Relaxed structures from a DFT study of one Al atom on free-standing monolayer h-BN with a four-atom hole (one B and its three neighbours)

They can include metastable forms and reference structures, such as a clean host or a free molecule. Learned potentials proposed many of the starting structures, and made any amorphous part.

A slab (AlB35N33, net moment 1 μB), relaxed in r2SCAN+rVV10:
69
Lattice="14.9964 0 0 -7.4982 12.9873 0 0 0 14" pbc="T T F"
N -1.259 7.932 5.939
N 1.245 7.929 5.932
B 2.492 8.649 5.939
B -0.008 8.654 5.929
N -0.01 10.102 5.933
N 2.475 10.088 5.903
B 1.237 10.822 5.94
B 7.496 -0.001 6.008
N 2.267 1.31 6.017
N 12.748 1.307 6.019
N 4.929 1.431 6.028
N 7.501 1.443 6.038
N 10.076 1.421 6.048
B -0.998 2.127 6.007
B 1.003 2.126 6.009
B 3.613 2.087 6.025
B 11.4 2.077 6.031
B 6.216 2.154 6.039
B 8.786 2.15 6.045
N 11.299 3.546 6.02
N -1.218 3.575 5.991
N 1.22 3.574 5.995
N 3.703 3.554 6.027
N 6.236 3.601 6.048
N 8.763 3.598 6.046
B -2.471 4.296 5.995
B 0 4.336 5.98
B 2.472 4.298 6.002
B 4.973 4.308 6.038
B 7.5 4.331 6.047
B 10.028 4.303 6.03
N -2.5 5.755 5.976
N -0.003 5.772 5.957
N 2.496 5.757 5.984
N 4.999 5.776 6.036
N 7.497 5.792 6.045
N 9.995 5.771 6.019
B -1.257 6.487 5.955
B 1.249 6.486 5.957
B 3.747 6.493 6.006
B 6.254 6.535 6.044
B 8.74 6.534 6.029
B 11.246 6.493 5.99
N -3.765 7.946 5.977
N 3.757 7.95 5.996
N 6.268 8.016 6.047
N 8.72 8.013 6.02
B -5.014 8.701 5.995
B -2.509 8.656 5.956
B 5.005 8.696 6.043
B 7.498 8.835 6.031
N -5.012 10.147 5.992
N -2.502 10.1 5.959
N 7.505 10.387 6.019
B -3.744 10.82 5.982
B -1.258 10.827 5.958
B 3.709 10.801 5.971
B -6.156 11.061 6.007
B 6.164 11.121 6.021
N -3.794 12.259 5.997
N -1.266 12.272 5.987
N 1.264 12.267 5.998
B -5.156 12.794 6.01
B 5.214 12.766 6.022
B -2.541 12.981 6.004
B 2.535 12.975 6.044
N 4.995 10.158 6.064
N 3.796 12.235 6.065
Al 4.902 11.489 8.097

A slab (AlB35N33, net moment 1 μB), relaxed in r2SCAN+rVV10:
69
Lattice="14.9964 0 0 -7.4982 12.9873 0 0 0 14" pbc="T T F"
N 2.244 1.296 6.125
N 12.71 1.302 6.147
B -1.022 2.123 6.139
B 0.965 2.135 6.143
B 3.607 2.083 6.15
N 1.198 3.584 6.141
B -0.015 4.343 6.146
B 2.451 4.295 6.142
N -0.014 5.777 6.142
N 2.483 5.752 6.137
B -1.266 6.487 6.147
B 1.24 6.488 6.135
B 3.735 6.487 6.142
N -1.264 7.929 6.14
N 1.243 7.932 6.129
N 3.75 7.94 6.136
B -2.514 8.649 6.149
B -0.011 8.653 6.132
B 2.493 8.652 6.13
B 5 8.689 6.142
N -2.503 10.088 6.146
N -0.009 10.098 6.131
N 2.488 10.095 6.13
N 5.001 10.138 6.139
N 7.482 10.357 6.146
B -1.26 10.818 6.139
B 1.24 10.821 6.132
B 3.73 10.812 6.136
B -6.171 11.041 6.139
B 6.15 11.037 6.145
N -3.796 12.233 6.147
N -1.276 12.262 6.142
N 1.253 12.265 6.139
N 3.782 12.25 6.141
B -5.168 12.756 6.147
B 5.135 12.795 6.146
B -2.554 12.963 6.147
B -0.013 12.979 6.145
B 2.526 12.974 6.144
N 4.911 1.419 6.154
N 7.483 1.437 6.155
N 10.054 1.423 6.154
B 6.2 2.144 6.158
B 8.766 2.146 6.159
B 11.367 2.082 6.156
N 3.683 3.545 6.152
N 11.282 3.547 6.164
N -1.228 3.571 6.16
N 6.219 3.591 6.162
N 8.747 3.592 6.166
B 4.956 4.298 6.156
B 7.484 4.321 6.165
B 10.011 4.299 6.167
B 12.512 4.292 6.164
N -2.509 5.75 6.159
N 4.985 5.764 6.153
N 7.484 5.78 6.165
N 9.983 5.764 6.168
B 6.241 6.52 6.157
B 8.728 6.521 6.166
B 11.235 6.487 6.163
N -3.774 7.94 6.16
N 6.259 7.997 6.152
N 8.712 7.997 6.164
B 9.973 8.691 6.164
B 7.486 8.804 6.155
N -5.021 10.139 6.162
B -3.746 10.804 6.151
Al 0.827 0.485 7.875

A slab (AlB35N33, net moment 1 μB), relaxed in r2SCAN+rVV10:
69
Lattice="14.9964 0 0 -7.4982 12.9873 0 0 0 14" pbc="T T F"
N 2.284 1.302 6.148
N 12.75 1.296 6.124
N 4.94 1.423 6.149
N 7.51 1.437 6.148
N 10.083 1.419 6.147
B -0.968 2.135 6.149
B 1.02 2.123 6.146
B 6.228 2.146 6.146
B 8.794 2.144 6.143
B 11.387 2.083 6.144
N 11.311 3.545 6.144
N 6.247 3.593 6.144
N 8.775 3.591 6.138
B 7.51 4.322 6.141
B 10.038 4.298 6.141
N 7.51 5.78 6.143
N 10.009 5.764 6.144
B 8.753 6.52 6.143
N 8.735 7.997 6.146
N 7.512 10.357 6.148
B 6.169 11.042 6.148
B 3.627 2.082 6.153
N 3.712 3.547 6.163
N -1.2 3.584 6.157
N 1.226 3.571 6.181
B -2.453 4.295 6.154
B 0.012 4.343 6.177
B 2.482 4.292 6.182
B 4.983 4.3 6.157
N -2.485 5.753 6.164
N 0.011 5.777 6.194
N 2.507 5.75 6.195
N 5.01 5.765 6.167
B -3.737 6.487 6.157
B -1.242 6.488 6.185
B 1.263 6.487 6.202
B 3.759 6.487 6.187
B 6.265 6.521 6.157
N -3.752 7.94 6.164
N -1.245 7.932 6.193
N 1.261 7.929 6.208
N 3.771 7.94 6.197
N 6.282 7.998 6.163
B 2.511 8.649 6.204
B -5.002 8.689 6.155
B -2.495 8.652 6.18
B 0.008 8.653 6.201
B 5.021 8.691 6.184
B 7.508 8.804 6.152
N -5.004 10.138 6.158
N -2.491 10.095 6.179
N 0.006 10.099 6.195
N 2.501 10.088 6.199
N 5.018 10.139 6.185
B -3.733 10.812 6.166
B -1.243 10.821 6.182
B 1.258 10.818 6.189
B 3.743 10.804 6.182
B -6.152 11.037 6.153
N 3.794 12.234 6.162
N -3.784 12.25 6.16
N -1.255 12.265 6.168
N 1.273 12.262 6.17
B -5.137 12.796 6.153
B 5.165 12.757 6.151
B -2.528 12.974 6.158
B 0.011 12.979 6.162
B 2.552 12.963 6.159
Al 14.175 0.476 7.876
